Relaxed surfaces of Zr2SeS2 (Fddd)

Miller indices refer to the conventional cell with roughly a = 10.5 Å, b = 7.4 Å, c = 22.2 Å. A slab's termination, or an adsorbate's site, needn't be the most stable one. Unless it was free, the lattice is the bulk crystal's, which may come from another functional.

A (100) slab (16 S, 8 Se and 16 Zr atoms), relaxed in r2SCAN:
40
Lattice="7.3216 0 0 -3.6608 11.0083 0 0 0 23.0642" pbc="T T F"
S 2.666 1.022 7.151
S 2.826 4.482 7.151
Se -0.953 8.222 7.439
Se 2.783 8.29 7.439
S 6.404 0.959 7.451
S -0.912 4.546 7.451
Zr 4.57 2.69 7.745
Zr 0.921 2.815 7.745
Zr 4.56 6.244 7.814
Zr -2.73 10.269 7.814
Zr 6.421 0.787 10.104
Zr -0.93 4.717 10.104
Zr 2.701 8.249 10.098
Zr -0.871 8.263 10.098
S 0.951 6.404 10.222
S 0.879 10.109 10.222
Se 4.465 2.718 10.27
Se 1.027 2.786 10.27
S 4.523 6.431 10.281
S -2.693 10.081 10.281
S 2.693 0.927 12.783
S 6.443 0.9 12.843
S -0.951 4.604 12.843
S 2.799 4.577 12.783
Se -1.027 8.223 12.794
Se 2.857 8.29 12.794
Zr 0.871 2.745 12.966
Zr 4.62 2.759 12.966
Zr 0.93 6.291 12.96
Zr 0.9 10.222 12.96
Zr 2.73 0.74 15.251
Zr 2.762 4.765 15.251
Zr -0.921 8.194 15.319
Zr 2.751 8.319 15.319
Se 4.539 2.718 15.625
Se 0.953 2.786 15.625
S 0.912 6.463 15.613
S 0.918 10.05 15.613
S 4.496 6.526 15.913
S -2.666 9.986 15.913

A (013) slab (32 S, 16 Se and 32 Zr atoms), relaxed in r2SCAN with the first 40 atoms held:
80
Lattice="10.6744 0 0 0 15.5498 0 0 0 22.9668" pbc="T T F"
Zr 1.334 1.181 10.092
Se 1.334 3.941 10.116
Zr 4.003 8.956 10.092
Se 4.003 11.716 10.116
S 3.974 1.245 10.212
S 9.369 1.302 10.155
Zr 4.003 3.862 10.18
Zr 9.34 3.877 10.195
S 4.032 6.436 10.221
S 9.311 6.494 10.163
S 1.363 9.02 10.212
S 6.642 9.077 10.155
Zr 1.334 11.636 10.18
Zr 6.672 11.652 10.195
S 1.305 14.211 10.221
S 6.701 14.269 10.163
Se 6.672 3.798 10.259
Zr 6.672 6.557 10.284
Se 9.34 11.572 10.259
Zr 9.34 14.332 10.284
Se 6.672 1.355 12.707
Zr 9.34 6.371 12.683
S 1.305 6.492 12.746
Se 9.34 9.13 12.707
Zr 6.672 14.146 12.683
S 4.032 14.267 12.746
Zr 4.003 1.291 12.787
Zr 9.34 1.276 12.772
S 3.974 3.908 12.754
S 9.369 3.851 12.812
S 6.701 6.434 12.804
Zr 1.334 9.066 12.787
Zr 6.672 9.051 12.772
S 6.642 11.626 12.812
S 1.363 11.683 12.754
S 9.311 14.209 12.804
Se 1.334 1.212 12.851
Zr 1.334 3.971 12.875
Se 4.003 8.987 12.851
Zr 4.003 11.746 12.875
Se 1.241 6.451 7.148
Se 4.096 14.226 7.148
S 6.565 1.278 7.187
S 9.447 9.053 7.187
Se 6.576 6.503 7.38
Se 9.436 14.278 7.38
S 1.517 1.104 7.536
S 3.957 3.801 7.469
S 9.125 3.981 7.54
S 3.82 8.879 7.536
S 1.38 11.576 7.469
S 6.886 11.756 7.54
Zr 6.558 3.774 7.724
Zr 9.454 11.549 7.724
Zr 4.07 1.314 7.809
Zr 3.906 6.322 7.79
Zr 9.276 6.488 7.775
Zr 1.267 9.089 7.809
Zr 1.431 14.097 7.79
Zr 6.735 14.263 7.775
Zr 6.558 1.379 15.243
Zr 4.07 3.839 15.158
Zr 6.735 6.44 15.192
Zr 1.431 6.606 15.177
Zr 9.454 9.154 15.243
Zr 1.267 11.614 15.158
Zr 9.276 14.215 15.192
Zr 3.906 14.38 15.177
S 9.125 1.172 15.427
S 1.517 4.048 15.431
S 6.886 8.947 15.427
S 3.82 11.823 15.431
S 3.957 1.352 15.498
S 1.38 9.127 15.498
Se 9.436 6.424 15.586
Se 6.576 14.199 15.586
S 6.565 3.875 15.779
Se 4.096 6.476 15.818
S 9.447 11.65 15.779
Se 1.241 14.251 15.818

A (111) slab (16 S, 8 Se and 16 Zr atoms), relaxed in r2SCAN:
40
Lattice="6.4721 0 0 -2.0707 11.4148 0 0 0 27.2245" pbc="T T F"
S -0.677 5.486 7.496
Se -1.513 9.095 8.439
Zr -0.444 3.564 8.957
S 1.771 10.845 9.029
S 0.572 1.33 9.395
Zr -0.747 6.805 9.589
Se 3.667 3.139 9.805
Zr 2.982 8.938 10.151
Zr -0.387 10.727 10.408
S 0.605 4.913 10.705
Zr 4.834 0.921 10.899
S 3.676 6.635 10.988
Se 0.617 8.324 11.384
Zr 1.618 2.635 11.45
Zr 4.803 4.546 11.971
S 3.961 10.234 11.966
S 2.696 0.452 12.381
Se 5.967 2.24 13.005
Zr 4.865 7.944 12.999
S 2.631 4.05 13.348
S -0.56 5.768 13.876
Zr 3.677 1.874 14.226
Se 2.576 7.578 14.219
S -0.625 9.366 14.844
Zr 3.74 5.272 15.254
S 2.511 10.999 15.259
Se 1.453 1.493 15.841
Zr 0.452 7.183 15.774
S 4.867 3.183 16.236
Zr 3.708 8.897 16.325
S 1.466 4.905 16.519
Zr 0.387 10.506 16.816
Zr 5.56 0.88 17.073
Se 4.875 6.679 17.42
Zr 2.818 3.013 17.636
S 1.499 8.488 17.83
S -1.771 10.388 18.195
Zr 2.515 6.254 18.268
Se 3.584 0.723 18.786
S 2.748 4.332 19.729

A (012) slab (32 S, 16 Se and 32 Zr atoms), relaxed in r2SCAN:
80
Lattice="10.6744 0 0 5.3372 13.2208 0 0 0 27.7752" pbc="T T F"
S 9.397 10.669 7.495
Se 9.553 5.949 7.957
S 6.475 8.212 8.026
Se 3.931 5.806 8.314
Zr 8.862 8.461 8.265
S 6.76 3.239 8.933
Zr 12.063 5.419 8.86
Zr 6.53 5.723 8.855
S 1.539 3.055 9.155
S 4.138 0.754 9.313
Zr 4.176 3.292 9.342
S 9.188 0.672 9.57
Zr 6.628 0.918 9.832
Se 12.049 11.422 9.85
Zr 9.434 11.538 9.844
Se 6.64 11.532 9.944
Zr 14.668 11.446 10.348
S 3.923 8.9 10.392
Zr 6.571 8.848 10.567
S 9.239 8.964 10.586
S 11.978 6.346 11.077
Zr 3.945 6.466 11.077
S 6.611 6.416 11.253
Zr 6.669 3.886 11.467
Se 9.374 3.874 11.512
Zr 12.016 3.767 11.686
Se 4.023 3.81 11.879
Zr 9.506 1.148 12.034
S 1.406 1.26 12.122
S 6.815 1.363 12.212
S 9.28 11.946 12.513
Zr 6.61 12.039 12.692
S 14.663 11.991 12.771
Zr 4.056 9.492 12.89
Se 11.967 9.434 13.046
Zr 9.247 9.397 13.107
Se 6.631 9.367 13.267
Zr 12.098 6.738 13.521
S 9.4 6.877 13.523
S 3.965 6.951 13.61
S 6.71 4.243 14.165
S 11.949 4.317 14.252
Zr 9.251 4.456 14.255
Se 4.044 1.826 14.508
Zr 1.428 1.797 14.668
Se 9.382 1.76 14.729
Zr 6.619 1.702 14.885
S 12.023 12.423 15.004
Zr 9.401 12.375 15.083
S 6.732 12.468 15.263
S 14.534 9.83 15.563
S 9.268 9.934 15.653
Zr 11.843 10.045 15.741
Se 6.652 7.383 15.896
Zr 9.333 7.426 16.089
Zr 4.005 7.308 16.308
Se 11.975 7.32 16.263
S 4.063 4.778 16.522
Zr 6.73 4.728 16.698
S 9.371 4.848 16.699
S 1.436 2.229 17.189
Zr 4.103 2.345 17.208
S 6.752 2.294 17.383
Zr 12.018 12.968 17.427
Se 9.372 12.882 17.831
Zr 14.721 10.275 17.943
Zr 6.578 12.876 17.932
Se 14.637 12.992 17.926
S 12.161 10.521 18.206
Zr 6.499 7.901 18.434
S 6.537 10.439 18.462
S 9.135 8.138 18.621
S 3.914 7.954 18.842
Zr 4.144 5.471 18.92
Zr 9.285 5.775 18.915
Zr 1.813 2.733 19.51
Se 6.744 5.388 19.461
S 4.199 2.981 19.749
Se 11.796 5.244 19.818
S 1.278 0.524 20.28
